Relaxed structures from a DFT study of P substituting for Si at the Σ5 (210)[001] symmetric tilt grain boundary in fluorite NiSi2

They can include metastable forms and reference structures, such as a clean host or a free molecule. Learned potentials proposed many of the starting structures, and made any amorphous part.

A periodic cell (Ni84PSi167), relaxed in r2SCAN with the first 42 atoms held:
252
Lattice="10.7722 0 0 5.3861 12.0437 0 0 0 25.7388" pbc="T T T"
Si 12.147 4.046 0.102
Si 4.014 4.057 0.12
Ni 2.696 5.966 0.09
Si 9.455 10.068 0.102
Si 12.093 10.079 0.12
Ni 10.775 11.988 0.09
Si 9.263 4.115 0.163
Si 6.57 10.136 0.163
Si 6.797 3.93 0.279
Si 14.876 9.952 0.279
Ni 10.621 0.058 0.409
Ni 7.928 6.08 0.409
Si 1.195 1.73 1.262
Si 4.316 1.717 1.298
Si 9.155 1.817 1.287
Si 12.395 7.739 1.298
Si 6.462 7.84 1.287
Si 9.274 7.751 1.262
Ni 6.696 1.787 1.36
Ni 4.003 7.809 1.36
Ni 10.716 3.628 1.915
Ni 8.023 9.65 1.915
Ni 5.268 3.761 1.99
Ni 13.347 9.783 1.99
Si 3.988 5.501 23.761
Si 6.817 5.533 23.784
Si 9.336 5.643 23.813
Si 12.13 5.596 23.805
Si 12.068 11.523 23.761
Si 9.437 11.618 23.805
Si 14.896 11.555 23.784
Si 6.643 11.665 23.813
Ni 5.478 3.757 24.126
Ni 10.667 3.772 24.136
Ni 7.974 9.794 24.136
Ni 13.557 9.779 24.126
Si 9.615 1.795 24.716
Si 6.922 7.817 24.716
Si 6.573 1.77 24.83
Si 3.88 7.792 24.83
Si 2.765 2.062 25.245
Si 10.844 8.084 25.245
Si 12.138 5.444 2.309
Si 3.982 5.64 2.293
Si 9.444 11.467 2.305
Si 12.062 11.663 2.289
Si 6.718 5.474 2.422
Si 9.37 5.472 2.358
Si 6.677 11.494 2.357
Si 14.797 11.496 2.423
Ni 2.698 1.21 3.013
Ni 10.778 7.232 3.012
Ni 8.149 1.219 3.222
Ni 5.456 7.239 3.221
Si 6.711 2.994 3.599
Si 12.111 3.01 3.647
Si 9.417 9.031 3.646
Si 14.793 9.017 3.598
Si 4.006 3.03 3.692
Si 9.448 3.019 3.735
Si 6.755 9.04 3.734
Si 12.086 9.052 3.691
Ni 10.734 10.889 4.141
Ni 8.098 4.842 4.198
Ni 2.655 4.867 4.151
Ni 5.405 10.863 4.197
Si 1.382 0.586 4.832
Si 4.022 0.608 4.83
Si 9.458 6.613 4.832
Si 12.101 6.633 4.829
Si 6.725 0.581 4.876
Si 9.46 0.579 4.903
Si 4.03 6.605 4.877
Si 6.764 6.6 4.905
Ni 5.371 2.384 5.486
Ni 10.83 2.384 5.5
Ni 8.135 8.404 5.5
Ni 13.453 8.409 5.485
Si 4.019 4.214 5.995
Si 6.734 4.188 5.993
Si 9.446 4.205 6.006
Si 12.142 4.227 6.004
Si 6.756 10.225 6.008
Si 9.455 10.243 5.998
Si 12.103 10.243 5.985
Si 14.821 10.209 5.996
Ni 10.786 6.001 6.632
Ni 8.103 12.009 6.638
Ni 5.376 5.964 6.674
Ni 13.467 11.987 6.673
Si 1.377 1.741 7.248
Si 9.44 1.736 7.249
Si 6.748 7.754 7.25
Si 4.057 1.769 7.294
Si 6.732 1.751 7.276
Si 4.04 7.781 7.278
Si 9.454 7.784 7.267
Si 12.14 7.799 7.292
Ni 2.7 3.6 7.78
Ni 8.095 3.573 7.75
Ni 5.414 9.594 7.759
Ni 10.788 9.628 7.773
Si 9.457 5.356 8.428
Si 12.129 5.415 8.424
Si 6.76 11.384 8.431
Si 9.432 11.399 8.441
Si 4.071 5.35 8.508
Si 6.732 5.327 8.464
Si 14.813 11.346 8.467
Si 12.156 11.37 8.501
Ni 10.778 1.094 9.034
Ni 8.096 7.117 9.032
Ni 5.406 1.117 9.081
Ni 13.489 7.155 9.088
Si 9.42 2.921 9.54
P 1.323 2.953 9.52
Si 6.765 8.941 9.543
Si 6.771 2.938 9.64
Si 4.076 2.98 9.649
Si 4.087 8.966 9.644
Si 9.42 8.986 9.556
Si 12.118 8.999 9.643
Ni 10.799 4.742 10.234
Ni 8.088 10.77 10.242
Ni 5.437 4.725 10.272
Ni 13.506 10.739 10.268
Si 6.714 0.422 10.94
Si 9.51 0.387 10.944
Si 4.074 0.525 10.883
Si 6.832 6.406 10.945
Si 4.035 6.452 10.946
Si 9.353 6.498 10.911
Si 12.179 6.538 10.897
Si 1.244 0.457 10.965
Ni 2.568 2.288 11.221
Ni 8.175 2.246 11.276
Ni 5.495 8.269 11.271
Ni 10.682 8.278 11.257
Si 9.256 4.213 11.845
Si 6.557 10.226 11.858
Si 12.285 4.286 12.002
Si 9.579 10.27 11.961
Si 5.321 3.959 12.374
Si 13.388 9.985 12.376
Ni 5.362 0.064 12.953
Si 9.589 1.906 13.034
Si 4.041 1.975 12.958
Si 6.698 1.973 12.975
Ni 13.476 6.096 13.004
Si 6.903 7.922 13.036
Si 4.015 8.01 12.974
Si 12.144 7.99 12.992
Si 1.269 2.104 13.134
Si 9.364 8.11 13.148
Ni 8.241 5.956 13.266
Ni 5.544 11.976 13.279
Si 6.89 4.29 14.128
Si 14.963 10.313 14.132
Si 9.708 4.203 14.156
Si 3.769 4.303 14.166
Si 7.01 10.221 14.163
Ni 9.462 10.257 14.228
Si 11.836 10.335 14.163
Ni 12.162 4.243 14.255
Ni 2.808 2.258 14.839
Ni 8.141 2.394 14.786
Ni 5.449 8.418 14.787
Ni 10.888 8.286 14.86
Si 4.094 0.383 15.154
Si 9.485 0.549 15.227
Si 6.712 0.58 15.176
Si 12.173 6.412 15.173
Si 4.024 6.601 15.177
Si 6.788 6.568 15.226
Si 1.362 0.546 15.29
Si 9.44 6.569 15.291
Ni 5.382 4.81 15.881
Ni 13.459 10.835 15.881
Ni 10.698 4.806 16.098
Ni 8.012 10.826 16.093
Si 1.367 3.027 16.463
Si 4.069 2.989 16.55
Si 6.743 3.013 16.516
Si 4.048 9.036 16.515
Si 9.445 9.049 16.469
Si 9.402 3.003 16.608
Si 6.711 9.027 16.608
Si 12.152 9.014 16.561
Ni 5.424 1.156 17.011
Ni 13.507 7.178 17.016
Ni 10.754 1.179 17.067
Ni 8.058 7.201 17.066
Si 4.059 5.413 17.698
Si 6.698 5.432 17.704
Si 12.128 5.442 17.747
Si 12.136 11.436 17.699
Si 9.436 11.464 17.745
Si 14.777 11.456 17.704
Si 9.389 5.444 17.777
Si 6.7 11.465 17.774
Ni 2.707 3.636 18.348
Ni 8.019 3.639 18.373
Ni 5.326 9.663 18.37
Ni 10.785 9.659 18.355
Si 1.34 1.835 18.863
Si 4.057 1.804 18.853
Si 6.704 1.797 18.869
Si 9.404 1.819 18.877
Si 4.014 7.82 18.871
Si 6.708 7.841 18.877
Si 12.137 7.826 18.856
Si 9.418 7.857 18.864
Ni 8.06 0.029 19.508
Ni 2.697 0.058 19.541
Ni 5.368 6.05 19.508
Ni 10.776 6.08 19.541
Si 6.704 4.265 20.14
Si 9.412 4.289 20.118
Si 12.121 4.269 20.143
Si 6.719 10.311 20.117
Si 9.427 10.291 20.145
Si 14.783 10.288 20.138
Si 4.021 4.252 20.157
Si 12.1 10.274 20.16
Ni 5.372 2.42 20.642
Ni 10.748 2.453 20.625
Ni 13.452 8.442 20.643
Ni 8.053 8.474 20.625
Si 6.727 0.643 21.308
Si 1.35 0.701 21.334
Si 9.402 0.662 21.297
Si 4.034 6.665 21.308
Si 6.709 6.683 21.297
Si 9.428 6.722 21.334
Si 4.006 0.675 21.369
Si 12.085 6.698 21.369
Ni 2.677 4.902 21.947
Ni 8.073 4.926 21.901
Ni 5.38 10.948 21.9
Ni 10.757 10.925 21.949
Si 6.743 3.057 22.425
Si 9.397 3.098 22.41
Si 6.703 9.12 22.41
Si 14.823 9.079 22.426
Si 4.041 3.05 22.509
Si 12.079 3.087 22.507
Si 9.386 9.108 22.507
Si 12.12 9.072 22.51
Ni 2.654 1.31 23.136
Ni 8.07 1.269 23.11
Ni 5.377 7.29 23.11
Ni 10.733 7.332 23.136
